Relaxed crystal structures

LiCuTe (F-43m), relaxed in r2SCANh:
{"group": "F-43m", "cell": {"a": 6.094}, "sites": [["Li", "4a", 0, 0, 0], ["Cu", "4c", 0.25, 0.25, 0.25], ["Te", "4b", 0.5, 0.5, 0.5]]}
